Relaxed structures from a DFT study of a Si dangling bond (backed by two N and one O) near the interface of Si2N2O on Si(001)

They can include metastable forms and reference structures, such as a clean host or a free molecule. Learned potentials proposed many of the starting structures, and made any amorphous part.

A periodic cell (H7N50O25Si161, charge -1), relaxed in r2SCAN:
243
Lattice="11.5491 0 0 0 11.5491 0 -0.0578 0.2343 28.0609" pbc="T T T"
O 7.36 7.484 0.108
N 11.33 0.229 0.163
N 3.505 3.332 0.359
Si 9.498 3.91 0.715
Si 6.543 11.485 0.66
Si 1.382 0.337 0.885
Si 5.104 3.697 0.919
Si 5.895 7.631 0.861
Si 1.371 7.768 0.905
Si 9.703 0.098 0.973
Si 10.483 7.808 0.992
Si 2.077 4.023 1.133
Si 1.901 9.81 2.036
Si 5.818 1.807 2.102
Si 9.628 5.869 2.077
Si 5.964 9.646 2.092
Si 9.53 2.06 2.246
Si 5.59 5.709 2.183
Si 9.761 9.677 2.247
Si 1.674 2.087 2.407
Si 1.926 5.979 2.363
Si 7.648 5.812 3.444
Si 3.901 9.757 3.375
Si 3.81 1.915 3.48
Si 7.628 1.986 3.587
Si 11.477 5.774 3.597
Si 7.788 9.617 3.564
Si 0.096 9.748 3.614
Si 11.363 2.04 3.739
Si 3.83 5.926 3.688
Si 3.831 0.044 4.883
Si 3.836 3.878 4.867
Si 7.674 3.934 4.894
Si 7.685 7.703 4.909
Si 11.537 7.764 4.916
Si 3.869 7.894 4.913
Si 7.701 11.579 4.908
Si 11.515 0.074 5.011
Si 11.479 3.944 5.047
Si 5.746 3.934 6.248
Si 1.929 0.069 6.296
Si 5.76 0.058 6.255
Si 1.931 3.892 6.27
Si 9.544 3.933 6.336
Si 9.606 7.747 6.296
Si 1.927 7.783 6.272
Si 5.771 7.8 6.298
Si 9.58 11.593 6.334
Si 5.763 2.006 7.61
Si 1.941 5.824 7.613
Si 5.737 5.838 7.637
Si 1.924 1.994 7.653
Si 9.582 1.992 7.667
Si 9.588 5.837 7.69
Si 1.901 9.696 7.658
Si 5.764 9.722 7.664
Si 9.578 9.673 7.686
Si -0.018 1.997 8.999
Si 3.849 2.019 8.996
Si 7.658 2.003 9.017
Si 0.012 5.797 8.984
Si 3.825 5.813 9.016
Si 7.651 5.83 9.03
Si -0.018 9.687 9.023
Si 3.833 9.712 9.023
Si 7.659 9.718 9.057
Si 0.005 7.718 10.325
Si 3.829 7.75 10.335
Si -0.017 0.09 10.368
Si 3.838 0.123 10.371
Si 7.661 0.115 10.412
Si -0.004 3.895 10.402
Si 3.82 3.9 10.421
Si 7.662 3.898 10.417
Si 7.644 7.76 10.362
Si 9.613 7.723 11.64
Si 9.614 0.102 11.734
Si 1.914 0.16 11.728
Si 5.722 7.719 11.716
Si 1.92 7.754 11.696
Si 5.729 0.124 11.78
Si 1.896 3.893 11.82
Si 5.736 3.876 11.8
Si 9.612 3.888 11.769
Si 9.623 9.65 12.952
Si 1.905 9.737 12.957
Si 5.697 9.671 12.993
Si 5.75 5.809 13.127
Si 1.926 5.868 13.118
Si 9.573 5.855 13.065
Si 9.654 1.977 13.188
Si 1.89 1.993 13.27
Si 5.723 2.005 13.267
Si 7.668 9.538 14.216
Si 3.772 9.696 14.343
Si -0.002 9.818 14.284
Si 11.496 5.987 14.389
Si 7.735 1.933 14.545
Si 3.852 5.794 14.52
Si 7.68 5.766 14.484
Si 3.789 1.984 14.72
Si 11.516 2.035 14.699
Si 7.66 11.359 15.609
Si 7.595 7.743 15.741
Si 3.776 7.802 15.723
Si -0.026 7.989 15.672
Si -0.003 4.191 15.85
Si 7.818 3.881 15.927
Si 3.796 11.436 15.917
Si 11.43 11.483 15.944
Si 3.812 4 16.103
Si 9.554 8.202 16.92
Si 5.843 10.699 16.915
Si 1.851 7.859 17.086
Si 5.645 8.179 17.071
Si 9.364 11.109 17.19
Si 5.898 3.665 17.264
Si 9.742 4.399 17.338
Si 1.793 4.636 17.333
Si 1.819 11.098 17.258
O 9.301 0.991 18.01
N 1.685 6.298 18.029
N 1.899 9.438 17.979
N 9.102 9.569 18.058
N 6.087 2.203 18.275
H 10.126 3.315 18.26
O 5.305 7.262 18.426
O 1.476 3.493 18.485
Si 9.766 6.561 18.48
N 1.915 0.649 18.598
N 6.307 4.699 18.639
Si 6.165 0.515 18.744
N 8.256 7.135 19.102
Si 1.701 2.193 19.427
Si 5.494 5.976 19.432
Si 8.857 1.485 19.499
Si 6.688 3.275 19.54
Si 8.294 8.832 19.49
N 11.021 7.045 19.643
N 4.858 11.217 19.606
Si 3.312 0.342 19.703
Si 1.114 6.553 19.688
Si 1.65 9.454 19.688
N 7.51 0.475 19.869
N 3.353 2.047 19.945
N 8.287 3.034 19.936
H 7.922 6.645 19.929
O 6.809 9.378 19.918
N 4.095 5.134 19.993
O 0.071 9.65 20.026
N 2.106 7.91 20.338
O 10.141 1.146 20.431
Si 4.106 3.402 20.644
N 2.514 10.63 20.602
Si 10.841 8.397 20.725
O 5.682 3.08 20.823
N 1.33 5.311 20.785
O 6.244 6.499 20.826
Si 5.524 10.021 20.754
N 0.8 2.468 20.938
N 9.222 8.771 20.951
Si 2.991 5.458 21.248
N 4.724 8.606 21.442
Si 7.523 0.37 21.593
Si 10.798 2.091 21.579
Si 8.37 3.537 21.771
O 10.08 3.532 21.751
Si 1.316 3.888 21.775
Si 3.078 8.128 21.806
N 3.043 3.862 21.866
N 6.048 11.146 21.98
Si 5.905 7.46 22.111
O -0.021 8.194 22.188
Si 2.426 10.779 22.278
N 8.724 10.97 22.342
N 8.079 1.78 22.459
N 3.053 6.577 22.516
Si 8.68 9.298 22.487
N 7.152 8.502 22.742
O 3.627 11.719 22.715
O 1.08 11.416 22.85
N 2.587 9.256 22.987
Si 5.152 0.331 23.205
N 10.756 1.436 23.213
H 6.035 2.582 23.264
Si 9.13 0.742 23.388
N 5.19 2.037 23.392
N 0.814 4.263 23.442
N 5.377 6.406 23.477
H 6.73 8.909 23.577
Si 11.098 8.075 23.748
Si 0.804 1.093 23.874
O 7.95 6.128 23.886
N 10.539 6.499 23.944
N 9.733 9.118 23.922
N 2.21 2.117 23.959
Si 3.777 5.975 23.989
Si 3.888 2.61 24.287
N 3.504 4.314 24.436
Si 11.314 5.096 24.423
Si 6.531 5.98 24.61
Si 2.196 9.364 24.641
Si 1.9 3.669 24.655
Si 9.211 5.953 24.828
N 5.403 11.356 24.809
N 0.88 8.223 24.85
N 8.526 11.569 24.905
N 9.869 4.359 25.026
H 1.792 10.701 24.96
H 5.178 10.418 25.116
O 6.561 4.483 25.232
Si 9.206 10.039 25.277
O 0.567 0.721 25.447
N 3.204 6.778 25.415
O 3.463 9.293 25.734
O 6.426 7.108 25.799
N 0.654 5.545 25.887
Si 1.506 6.987 25.875
N 4.131 2.08 25.965
Si 5.421 0.977 26.057
O 8.083 9.193 26.119
N 6.864 1.957 26.151
N 9.792 1.741 26.335
N 1.638 3.25 26.331
O 8.924 6.685 26.259
O 10.416 10.489 26.285
Si 8.258 0.979 26.355
Si 9.76 3.435 26.445
Si 10.978 0.478 26.532
Si 6.878 3.627 26.592
Si 7.702 7.705 26.604
Si 3.554 7.941 26.646
Si 2.945 2.437 27.134
Si 0.795 4.425 27.25
N 8.37 3.884 27.371
N 1.991 7.677 27.394
O 5.446 11.658 27.452
O 5.786 4.235 27.581
H 10.027 8.186 27.642
N 10.791 3.976 27.702
O 4.708 8.024 27.742
O 2.409 1.019 27.787
N 8.142 0.284 28.002

A periodic cell (H7N50O25Si161, charge -1), relaxed in r2SCAN:
243
Lattice="11.5491 0 0 0 11.5491 0 -0.0578 0.2343 28.0609" pbc="T T T"
O 7.361 7.468 0.109
N 11.33 0.23 0.168
N 3.506 3.342 0.365
Si 9.504 3.901 0.713
Si 6.534 11.488 0.651
Si 1.385 0.346 0.885
Si 5.105 3.699 0.922
Si 5.894 7.626 0.859
Si 1.374 7.773 0.909
Si 9.706 0.096 0.982
Si 10.486 7.804 0.994
Si 2.077 4.028 1.133
Si 1.903 9.817 2.036
Si 5.817 1.808 2.102
Si 9.632 5.863 2.077
Si 5.963 9.647 2.084
Si 5.59 5.709 2.186
Si 9.763 9.673 2.25
Si 9.532 2.059 2.252
Si 1.676 2.094 2.41
Si 1.927 5.982 2.365
Si 7.651 5.812 3.443
Si 3.903 9.758 3.374
Si 3.811 1.916 3.482
Si 7.627 1.987 3.588
Si 11.48 5.776 3.599
Si 7.786 9.618 3.56
Si 0.098 9.749 3.615
Si 11.366 2.041 3.742
Si 3.831 5.928 3.69
Si 3.833 0.045 4.882
Si 3.837 3.879 4.868
Si 7.675 3.935 4.894
Si 7.686 7.704 4.907
Si -0.01 7.766 4.917
Si 3.871 7.897 4.913
Si 7.701 11.579 4.907
Si 11.516 0.075 5.013
Si 11.481 3.946 5.049
Si 5.747 3.936 6.249
Si 1.931 0.07 6.296
Si 5.761 0.06 6.254
Si 1.933 3.894 6.272
Si 9.545 3.935 6.337
Si 1.93 7.785 6.273
Si 5.773 7.802 6.298
Si 9.607 7.75 6.296
Si 9.581 11.595 6.333
Si 5.765 2.008 7.609
Si 1.944 5.827 7.614
Si 5.739 5.841 7.637
Si 1.926 1.996 7.653
Si 9.584 1.994 7.667
Si 9.59 5.84 7.69
Si 1.903 9.698 7.658
Si 5.767 9.724 7.663
Si 9.58 9.676 7.685
Si -0.016 1.999 8.998
Si 3.852 2.021 8.996
Si 7.66 2.005 9.016
Si 0.014 5.801 8.984
Si 3.828 5.817 9.017
Si 7.653 5.833 9.029
Si -0.016 9.691 9.022
Si 3.835 9.714 9.022
Si 7.661 9.721 9.056
Si 0.008 7.722 10.325
Si 3.833 7.755 10.335
Si -0.015 0.093 10.368
Si 3.841 0.125 10.37
Si 7.663 0.118 10.412
Si -0.002 3.898 10.401
Si 3.823 3.903 10.42
Si 7.665 3.901 10.416
Si 7.648 7.764 10.361
Si 9.616 7.729 11.64
Si 9.617 0.105 11.733
Si 1.916 0.163 11.728
Si 5.727 7.724 11.716
Si 1.923 7.76 11.695
Si 5.731 0.126 11.779
Si 1.899 3.897 11.819
Si 5.739 3.879 11.798
Si 9.615 3.891 11.767
Si 1.909 9.741 12.96
Si 5.701 9.675 12.995
Si 9.626 9.655 12.955
Si 5.753 5.812 13.123
Si 1.93 5.873 13.115
Si 9.577 5.859 13.062
Si 9.658 1.98 13.186
Si 1.894 1.996 13.269
Si 5.725 2.008 13.265
Si 7.671 9.544 14.221
Si 3.777 9.698 14.345
Si 0.002 9.823 14.286
Si 11.5 5.992 14.384
Si 7.738 1.936 14.541
Si 3.856 5.8 14.516
Si 7.683 5.772 14.48
Si -0.03 2.039 14.698
Si 3.793 1.986 14.719
Si 7.664 11.367 15.615
Si 7.596 7.746 15.743
Si 3.778 7.803 15.725
Si -0.025 7.991 15.671
Si 0.005 4.196 15.844
Si 7.822 3.886 15.918
Si 3.804 11.44 15.919
Si 11.439 11.489 15.947
Si 3.812 4.006 16.097
Si 9.555 8.204 16.921
Si 5.85 10.7 16.922
Si 1.851 7.86 17.084
Si 5.647 8.179 17.076
Si 5.899 3.677 17.249
Si 9.372 11.107 17.19
Si 9.747 4.405 17.325
Si 1.798 4.64 17.333
Si 1.83 11.105 17.261
O 9.314 0.977 18.037
N 1.682 6.299 18.03
N 1.9 9.439 17.972
N 9.1 9.572 18.058
H 10.141 3.314 18.237
N 6.093 2.206 18.263
O 5.309 7.265 18.433
O 1.491 3.498 18.487
Si 9.763 6.564 18.48
N 1.933 0.66 18.597
N 6.315 4.706 18.63
Si 6.148 0.518 18.752
N 8.255 7.144 19.104
Si 1.735 2.202 19.426
Si 5.501 5.978 19.439
Si 8.852 1.484 19.505
Si 6.682 3.275 19.516
Si 8.289 8.841 19.491
N 4.852 11.21 19.614
Si 3.311 0.336 19.722
Si 1.113 6.543 19.693
N 11.013 7.025 19.655
Si 1.642 9.442 19.678
N 7.484 0.525 19.9
N 8.31 3.065 19.893
H 7.916 6.659 19.933
O 6.813 9.404 19.925
N 3.381 2.045 19.954
N 4.114 5.124 20.005
O 0.059 9.633 20.006
N 2.099 7.902 20.335
O 10.091 1.155 20.492
N 2.487 10.621 20.59
Si 4.138 3.389 20.681
Si 10.836 8.389 20.725
O 5.727 3.095 20.828
N 1.339 5.296 20.784
O 6.256 6.506 20.832
Si 5.513 10.023 20.775
N 0.826 2.454 20.94
N 9.221 8.786 20.951
Si 3.002 5.453 21.247
N 4.719 8.601 21.444
Si 7.465 0.355 21.615
Si 10.837 2.086 21.585
Si 8.507 3.791 21.554
O 10.151 3.559 21.692
Si 1.336 3.883 21.792
Si 3.072 8.122 21.808
N 3.055 3.86 21.873
N 6.018 11.14 22.009
Si 5.906 7.467 22.12
O -0.027 8.192 22.186
Si 2.392 10.768 22.268
N 8.732 11.014 22.324
N 3.055 6.572 22.514
Si 8.683 9.326 22.483
N 7.967 1.792 22.577
N 7.153 8.528 22.741
O 3.605 11.696 22.653
O 1.043 11.409 22.843
N 2.562 9.247 22.979
H 7.152 2.182 23.089
Si 5.098 0.387 23.228
N 10.737 1.456 23.217
Si 9.134 0.727 23.436
N 5.258 2.032 23.425
N 0.829 4.269 23.455
N 5.379 6.412 23.478
H 6.71 8.969 23.549
Si 11.096 8.074 23.749
Si 0.816 1.095 23.877
N 2.215 2.1 23.945
O 7.95 6.108 23.869
N 10.539 6.494 23.941
N 9.736 9.136 23.912
Si 3.777 5.966 23.992
Si 3.977 2.605 24.255
N 3.52 4.309 24.427
Si 11.331 5.101 24.442
Si 1.937 3.635 24.64
Si 6.532 5.981 24.611
Si 2.192 9.365 24.638
Si 9.21 5.938 24.819
N 5.374 11.325 24.811
N 0.87 8.23 24.855
H 1.801 10.708 24.946
N 8.522 11.554 24.921
N 9.877 4.349 25.019
H 5.152 10.391 25.126
O 6.582 4.496 25.248
Si 9.214 10.027 25.291
O 0.559 0.717 25.443
N 3.193 6.774 25.415
O 3.455 9.287 25.731
O 6.43 7.12 25.787
N 0.623 5.573 25.917
Si 1.498 6.995 25.885
Si 5.415 0.979 26.022
N 4.141 2.099 25.974
O 8.1 9.182 26.134
N 6.874 1.952 26.155
O 8.919 6.67 26.25
N 9.791 1.732 26.329
N 1.648 3.267 26.323
O 10.423 10.484 26.292
Si 8.255 0.976 26.375
Si 9.764 3.428 26.444
Si 10.98 0.476 26.538
Si 6.881 3.619 26.595
Si 7.705 7.694 26.606
Si 3.552 7.937 26.643
Si 2.955 2.448 27.127
Si 0.797 4.428 27.248
N 8.377 3.876 27.373
N 1.992 7.685 27.398
O 5.454 11.668 27.439
O 5.798 4.235 27.592
H 10.027 8.175 27.644
N 10.799 3.957 27.702
O 4.712 8.018 27.735
O 2.403 1.034 27.785
N 8.146 0.279 28.013

A periodic cell (H7N50O25Si161, charge +1), relaxed in r2SCAN:
243
Lattice="11.5491 0 0 0 11.5491 0 -0.0578 0.2343 28.0609" pbc="T T T"
O 7.346 7.417 0.071
N 11.32 0.223 0.182
N 3.495 3.327 0.365
Si 9.484 3.903 0.719
Si 6.528 11.469 0.689
Si 1.38 0.322 0.906
Si 5.096 3.69 0.932
Si 5.894 7.607 0.853
Si 1.355 7.759 0.91
Si 9.695 0.087 1.004
Si 10.467 7.792 0.984
Si 2.069 4.016 1.152
Si 1.895 9.796 2.042
Si 5.809 1.8 2.111
Si 9.614 5.86 2.081
Si 5.965 9.62 2.095
Si 5.577 5.701 2.188
Si 9.519 2.057 2.254
Si 9.752 9.656 2.253
Si 1.666 2.078 2.419
Si 1.915 5.976 2.369
Si 7.637 5.808 3.447
Si 3.898 9.743 3.375
Si 3.803 1.91 3.489
Si 7.619 1.983 3.594
Si 11.466 5.768 3.6
Si 7.783 9.606 3.572
Si 0.089 9.736 3.617
Si 11.353 2.037 3.745
Si 3.82 5.923 3.693
Si 3.829 3.876 4.87
Si 7.666 3.932 4.897
Si 7.678 7.695 4.916
Si 11.529 7.757 4.919
Si 3.863 7.89 4.917
Si 3.827 11.583 4.882
Si 7.695 11.573 4.91
Si 11.506 0.067 5.01
Si 11.471 3.942 5.051
Si 5.739 3.934 6.25
Si 1.923 0.065 6.291
Si 5.754 0.055 6.254
Si 1.924 3.89 6.271
Si 9.536 3.932 6.337
Si 9.6 7.744 6.299
Si 1.921 7.78 6.272
Si 5.765 7.798 6.301
Si 9.574 11.589 6.334
Si 1.92 1.991 7.648
Si 5.759 2.005 7.606
Si 1.937 5.823 7.611
Si 5.732 5.838 7.638
Si 9.578 1.991 7.664
Si 9.584 5.836 7.691
Si 1.896 9.695 7.654
Si 5.76 9.72 7.663
Si 9.573 9.672 7.684
Si 3.845 2.02 8.99
Si 7.654 2.005 9.011
Si 11.528 1.998 8.992
Si 0.009 5.799 8.981
Si 3.821 5.816 9.013
Si 7.647 5.833 9.027
Si 3.827 9.713 9.018
Si 11.527 9.689 9.018
Si 7.655 9.719 9.054
Si 0.004 7.721 10.32
Si 3.824 7.753 10.331
Si -0.018 0.093 10.36
Si 3.836 0.126 10.363
Si 7.659 0.118 10.405
Si -0.005 3.897 10.394
Si 3.816 3.902 10.414
Si 7.661 3.901 10.41
Si 7.643 7.764 10.358
Si 9.613 7.73 11.634
Si 9.614 0.107 11.723
Si 1.912 0.165 11.718
Si 5.72 7.727 11.707
Si 1.917 7.759 11.692
Si 5.727 0.129 11.77
Si 1.894 3.9 11.811
Si 5.734 3.883 11.788
Si 9.612 3.895 11.759
Si 1.909 9.744 12.948
Si 9.627 9.658 12.943
Si 5.697 9.679 12.985
Si 5.746 5.817 13.111
Si 1.92 5.872 13.113
Si 9.576 5.861 13.055
Si 9.659 1.984 13.173
Si 1.89 1.999 13.256
Si 5.721 2.014 13.251
Si 7.671 9.546 14.202
Si 3.774 9.704 14.336
Si 0.004 9.826 14.272
Si 11.492 5.993 14.39
Si 7.737 1.944 14.52
Si 3.851 5.809 14.505
Si 7.678 5.782 14.464
Si -0.031 2.043 14.686
Si 3.79 1.993 14.702
Si 7.665 11.376 15.589
Si 3.778 7.811 15.718
Si 7.6 7.752 15.73
Si -0.016 8.001 15.663
Si 7.826 3.893 15.896
Si 0.004 4.189 15.851
Si 3.8 11.454 15.904
Si 11.451 11.496 15.931
Si 3.803 4.011 16.079
Si 9.56 8.221 16.901
Si 5.85 10.698 16.883
Si 1.857 7.879 17.079
Si 5.652 8.185 17.057
Si 9.382 11.106 17.145
Si 5.895 3.688 17.205
Si 9.739 4.426 17.32
Si 1.802 4.66 17.323
Si 1.835 11.119 17.254
O 9.329 1.001 18.006
N 1.69 6.316 18.032
N 1.91 9.461 17.982
N 9.106 9.594 18.053
N 6.085 2.207 18.273
H 10.06 3.357 18.298
O 5.322 7.293 18.444
O 1.499 3.53 18.503
Si 9.771 6.589 18.462
N 1.944 0.682 18.606
N 6.303 4.711 18.617
Si 6.142 0.5 18.71
N 8.263 7.163 19.098
Si 1.751 2.227 19.409
Si 5.503 5.998 19.422
Si 8.848 1.45 19.454
Si 6.601 3.292 19.5
Si 8.303 8.858 19.474
N 4.857 11.22 19.608
Si 3.317 0.355 19.718
Si 1.115 6.566 19.681
N 11.018 7.054 19.65
Si 1.657 9.463 19.682
N 7.494 0.507 19.881
H 7.919 6.688 19.927
O 6.823 9.407 19.945
N 3.388 2.068 19.981
N 8.219 3.054 19.967
N 4.115 5.152 20.007
O 0.079 9.671 20.032
N 2.105 7.92 20.343
O 10.071 1.246 20.503
N 2.518 10.64 20.607
Si 4.124 3.433 20.685
Si 10.847 8.414 20.721
Si 5.495 10.003 20.741
N 1.341 5.321 20.785
O 6.291 6.468 20.833
N 0.816 2.513 20.943
O 5.733 3.166 20.88
N 9.229 8.815 20.944
Si 3 5.494 21.246
N 4.727 8.58 21.431
Si 7.46 0.303 21.587
Si 10.907 2.064 21.638
Si 8.546 3.021 21.602
O 10.029 3.524 21.847
Si 1.358 3.925 21.8
Si 3.067 8.136 21.814
N 3.067 3.9 21.892
N 6.006 11.123 21.996
Si 5.91 7.444 22.109
O -0.027 8.204 22.187
Si 2.408 10.787 22.28
N 8.712 11.002 22.336
N 7.986 1.771 22.541
N 3.037 6.593 22.528
Si 8.682 9.297 22.487
O 3.596 0.198 22.714
N 7.179 8.456 22.765
O 1.06 11.444 22.836
N 2.585 9.271 22.989
Si 5.109 0.322 23.232
N 10.744 1.425 23.24
N 5.156 2.037 23.388
N 0.802 4.255 23.436
N 5.371 6.359 23.441
Si 9.145 0.689 23.459
H 6.037 2.514 23.522
Si 11.089 8.064 23.745
H 6.825 8.739 23.68
O 7.929 5.911 23.782
Si 0.827 1.08 23.924
N 10.515 6.483 23.911
N 9.73 9.133 23.913
N 2.194 2.128 23.972
Si 3.764 5.975 23.996
Si 3.865 2.607 24.323
Si 11.317 5.101 24.426
N 3.486 4.317 24.455
Si 6.517 5.915 24.577
Si 2.179 9.356 24.646
Si 1.88 3.686 24.692
Si 9.188 5.893 24.769
N 0.867 8.205 24.843
N 5.389 11.345 24.819
H 1.75 10.69 24.941
N 8.504 11.549 24.92
N 9.88 4.324 24.998
H 5.218 10.394 25.118
O 6.515 4.429 25.221
Si 9.201 10.017 25.299
N 3.206 6.797 25.404
O 0.561 0.707 25.474
O 6.447 7.092 25.707
O 3.435 9.308 25.742
N 0.679 5.52 25.864
Si 1.511 6.979 25.878
N 4.119 2.067 25.982
Si 5.401 0.954 26.088
N 6.848 1.934 26.146
O 8.07 9.167 26.109
O 8.896 6.654 26.173
N 9.782 1.725 26.319
N 1.622 3.229 26.349
O 10.408 10.481 26.289
Si 8.244 0.971 26.395
Si 9.755 3.423 26.442
Si 10.969 0.469 26.566
Si 6.859 3.603 26.606
Si 7.691 7.671 26.578
Si 3.544 7.951 26.652
Si 2.933 2.424 27.163
Si 0.789 4.413 27.27
N 8.36 3.873 27.352
N 1.985 7.666 27.392
O 5.438 11.632 27.467
O 5.773 4.226 27.584
H 10.003 8.149 27.63
N 10.775 3.981 27.689
O 4.729 8.021 27.707
O 2.4 1 27.795
N 8.133 0.275 28.016

A periodic cell (H7N50O25Si161, net moment 1 μB), relaxed in r2SCAN:
243
Lattice="11.5491 0 0 0 11.5491 0 -0.0578 0.2343 28.0609" pbc="T T T"
O 7.357 7.447 0.084
N 11.328 0.226 0.17
N 3.502 3.329 0.36
Si 9.493 3.907 0.715
Si 6.539 11.476 0.673
Si 1.383 0.329 0.893
Si 5.102 3.692 0.924
Si 5.899 7.616 0.854
Si 1.366 7.763 0.905
Si 9.702 0.093 0.985
Si 10.478 7.8 0.986
Si 2.075 4.019 1.139
Si 1.901 9.803 2.036
Si 5.816 1.803 2.105
Si 9.624 5.864 2.077
Si 5.968 9.631 2.091
Si 9.527 2.058 2.247
Si 5.586 5.704 2.185
Si 9.76 9.667 2.248
Si 1.673 2.082 2.411
Si 1.923 5.977 2.364
Si 7.646 5.81 3.445
Si 3.903 9.75 3.373
Si 3.809 1.913 3.483
Si 7.626 1.985 3.589
Si 11.475 5.771 3.597
Si 7.789 9.612 3.566
Si 0.095 9.742 3.613
Si 11.36 2.039 3.74
Si 3.828 5.925 3.689
Si 3.835 3.877 4.867
Si 7.673 3.934 4.895
Si 7.685 7.699 4.912
Si 11.535 7.761 4.916
Si 3.869 7.893 4.913
Si 3.832 11.588 4.88
Si 7.7 11.576 4.907
Si 11.513 0.071 5.009
Si 11.477 3.943 5.048
Si 5.745 3.935 6.248
Si 1.928 0.068 6.292
Si 5.76 0.058 6.253
Si 1.93 3.892 6.269
Si 9.543 3.933 6.336
Si 9.606 7.746 6.297
Si 1.927 7.782 6.271
Si 5.771 7.8 6.298
Si 9.58 11.592 6.332
Si 1.925 1.994 7.649
Si 5.764 2.007 7.607
Si 1.942 5.824 7.611
Si 5.737 5.839 7.636
Si 9.583 1.992 7.664
Si 9.589 5.838 7.69
Si 1.901 9.696 7.654
Si 5.765 9.722 7.663
Si 9.578 9.673 7.684
Si -0.017 1.999 8.994
Si 3.85 2.021 8.992
Si 7.659 2.005 9.013
Si 0.014 5.799 8.982
Si 3.825 5.816 9.014
Si 7.652 5.833 9.028
Si -0.017 9.689 9.02
Si 3.832 9.713 9.019
Si 7.66 9.72 9.054
Si 0.008 7.721 10.322
Si 3.828 7.754 10.333
Si -0.015 0.093 10.363
Si 3.84 0.126 10.365
Si 7.663 0.118 10.408
Si -0.002 3.898 10.397
Si 3.821 3.903 10.416
Si 7.665 3.901 10.413
Si 7.647 7.763 10.359
Si 9.617 7.728 11.637
Si 9.617 0.106 11.727
Si 1.916 0.165 11.722
Si 5.724 7.725 11.71
Si 1.921 7.759 11.695
Si 5.73 0.128 11.773
Si 1.898 3.898 11.815
Si 5.738 3.881 11.793
Si 9.615 3.893 11.763
Si 9.628 9.656 12.948
Si 1.909 9.743 12.954
Si 5.699 9.677 12.988
Si 5.751 5.815 13.118
Si 1.926 5.872 13.116
Si 9.578 5.859 13.059
Si 9.66 1.982 13.179
Si 1.893 1.997 13.262
Si 5.724 2.011 13.257
Si 7.672 9.545 14.208
Si 3.776 9.701 14.34
Si 0.003 9.828 14.28
Si 11.496 5.992 14.39
Si 7.738 1.94 14.53
Si 3.855 5.803 14.512
Si 7.681 5.777 14.473
Si -0.029 2.041 14.692
Si 3.793 1.989 14.71
Si 7.665 11.37 15.597
Si 3.781 7.807 15.721
Si 7.603 7.751 15.735
Si -0.017 7.999 15.667
Si 7.825 3.889 15.908
Si 0.005 4.191 15.85
Si 3.801 11.446 15.911
Si 11.441 11.496 15.942
Si 3.811 4.005 16.09
Si 9.562 8.223 16.909
Si 5.851 10.698 16.899
Si 1.858 7.87 17.082
Si 5.654 8.181 17.064
Si 5.901 3.674 17.231
Si 9.37 11.123 17.172
Si 9.742 4.419 17.325
Si 1.802 4.647 17.328
Si 1.83 11.11 17.258
O 9.294 1.011 18.009
N 1.691 6.307 18.029
N 1.909 9.45 17.98
N 9.107 9.591 18.055
N 6.09 2.202 18.272
H 10.084 3.348 18.285
O 5.321 7.275 18.435
O 1.493 3.51 18.493
Si 9.773 6.583 18.464
N 1.934 0.665 18.604
N 6.311 4.701 18.626
Si 6.161 0.503 18.729
N 8.263 7.155 19.093
Si 1.729 2.21 19.422
Si 5.504 5.983 19.424
Si 8.856 1.47 19.491
Si 6.648 3.276 19.514
Si 8.303 8.85 19.479
N 11.023 7.049 19.645
N 4.862 11.217 19.607
Si 3.32 0.347 19.71
Si 1.117 6.558 19.682
Si 1.658 9.458 19.684
N 7.503 0.488 19.879
H 7.921 6.674 19.92
O 6.82 9.39 19.931
N 3.376 2.056 19.964
N 8.248 3.032 19.976
N 4.108 5.143 19.997
O 0.079 9.659 20.027
N 2.109 7.913 20.339
O 10.127 1.174 20.451
N 2.522 10.632 20.604
Si 4.12 3.418 20.664
Si 10.848 8.405 20.721
Si 5.514 10.01 20.748
N 1.338 5.315 20.783
O 6.278 6.473 20.83
N 0.809 2.49 20.94
O 5.714 3.133 20.853
N 9.229 8.79 20.946
Si 2.998 5.476 21.243
N 4.731 8.587 21.433
Si 7.496 0.337 21.593
Si 10.846 2.074 21.598
Si 8.426 3.291 21.707
O 10.05 3.508 21.791
Si 1.341 3.904 21.786
Si 3.077 8.13 21.808
N 3.058 3.88 21.877
N 6.031 11.131 21.99
Si 5.912 7.447 22.107
O -0.019 8.199 22.186
Si 2.42 10.779 22.278
N 8.718 10.98 22.34
N 8.043 1.77 22.495
N 3.048 6.583 22.52
Si 8.685 9.294 22.486
O 3.613 11.729 22.718
N 7.171 8.471 22.753
O 1.072 11.424 22.842
N 2.592 9.26 22.987
Si 5.133 0.321 23.219
N 10.753 1.426 23.22
Si 9.141 0.715 23.417
N 5.171 2.032 23.384
H 6.048 2.534 23.416
N 0.811 4.259 23.437
N 5.377 6.377 23.455
H 6.782 8.814 23.633
Si 11.098 8.068 23.745
O 7.942 5.999 23.823
Si 0.814 1.084 23.893
N 10.53 6.489 23.922
N 9.734 9.122 23.917
N 2.203 2.119 23.961
Si 3.772 5.971 23.99
Si 3.877 2.603 24.302
N 3.497 4.311 24.443
Si 11.32 5.098 24.423
Si 6.526 5.944 24.59
Si 2.192 9.358 24.642
Si 1.892 3.673 24.669
Si 9.202 5.921 24.793
N 0.877 8.213 24.845
N 5.403 11.348 24.815
H 1.775 10.693 24.95
N 8.521 11.56 24.909
N 9.878 4.34 25.008
H 5.218 10.4 25.117
O 6.537 4.452 25.225
Si 9.207 10.029 25.284
N 3.208 6.783 25.407
O 0.565 0.714 25.455
O 6.442 7.102 25.744
O 3.453 9.297 25.736
N 0.665 5.534 25.875
Si 1.511 6.982 25.875
N 4.127 2.07 25.971
Si 5.413 0.963 26.072
N 6.858 1.944 26.147
O 8.079 9.184 26.111
O 8.913 6.673 26.206
N 9.79 1.733 26.326
N 1.632 3.24 26.337
O 10.415 10.485 26.286
Si 8.254 0.974 26.372
Si 9.76 3.429 26.441
Si 10.977 0.474 26.546
Si 6.871 3.613 26.598
Si 7.701 7.69 26.586
Si 3.552 7.942 26.647
Si 2.941 2.43 27.145
Si 0.794 4.419 27.257
N 8.367 3.88 27.359
N 1.991 7.67 27.391
O 5.444 11.644 27.46
O 5.782 4.23 27.582
H 10.016 8.167 27.634
N 10.785 3.979 27.693
O 4.723 8.018 27.721
O 2.406 1.01 27.788
N 8.14 0.279 28.006
